Crystal record: Zr3TaMo8 (R3m)

Zr3TaMo8 was derived from Zr3TaCr8 (R3m; itself a constructed crystal) by replacing Cr by Mo.

Method
r2SCAN: meta-GGA DFT (our DFT code), gave the structure
HSE06: hybrid DFT (our DFT code), relaxed for itself
PBEsol: plane-wave DFT (our DFT code), relaxed for itself
SevenNet-0: machine-learned potential, relaxed for itself

Computing times, on virtual CPUs of a shared AMD EPYC server
Method | k-points | One run
r2SCAN (our DFT code) | 8×8×8 | 3.3 min on 1 CPU
r2SCAN (VASP) | 8×8×8 | not given
PBEsol (our DFT code) | 8×8×8 | 2.3 min on 1 CPU
OFR2 (VASP) | 8×8×8 | not given
r2SCAN (our DFT code, second run) | 8×8×8 | 2.5 min on 1 CPU
HISS (our DFT code) | 8×8×8 | 2.6 min on 16 CPUs
HSE06 (our DFT code) | 8×8×8 | 98 s on 16 CPUs
SevenNet-0 | n/a | under 1 s on 1 CPU
One run is the wall time to compute the 12-atom cell from scratch, at fixed geometry with those k-points, plus any analysis of its bands, orbitals and charges, which differs between methods.

HSE06 tends to make a metal's bands too wide and its moments too large, so a GGA is often nearer to measurement. The density of states is a broadened average over interpolated bands, and can be 20% or more from the value at the Fermi level itself.

Structure
The crystal is trigonal (R3m). Its primitive cell in extended XYZ format, in Å:
12
Lattice="-5.3349 0 0 2.6674 -4.6201 0 2.6674 1.54 8.7229" pbc="T T T"
Mo 0 -3.08 0.532
Mo 0 0 4.891
Mo 1.334 -3.85 2.685
Mo -1.334 -3.85 2.685
Mo 0 -1.539 2.685
Mo 1.331 -0.768 7.095
Mo -1.331 -0.768 7.095
Mo 2.667 -3.083 7.095
Zr 0 0 0.001
Zr 0 -3.08 5.431
Zr -2.667 -1.54 4.325
Ta -2.667 -1.54 1.079

Properties
Formation energy (eV/atom): r2SCAN gives −0.096, HSE06 gives −0.095, PBEsol gives −0.088, SevenNet-0 gives −0.210
Volume per atom (Å³): r2SCAN gives 17.92, HSE06 gives 17.70, PBEsol gives 17.51, SevenNet-0 gives 18.19
Bulk modulus (GPa): SevenNet-0 gives 199
Density of states within 0.4 eV of E_F (states/eV per atom): r2SCAN gives 0.57, HSE06 gives 0.41, PBEsol gives 0.66

It has no band gap in r2SCAN. It has none in HISS or HSE06 either.

Stability
At 0 K, SevenNet-0 finds no imaginary vibration in a supercell of 48 atoms.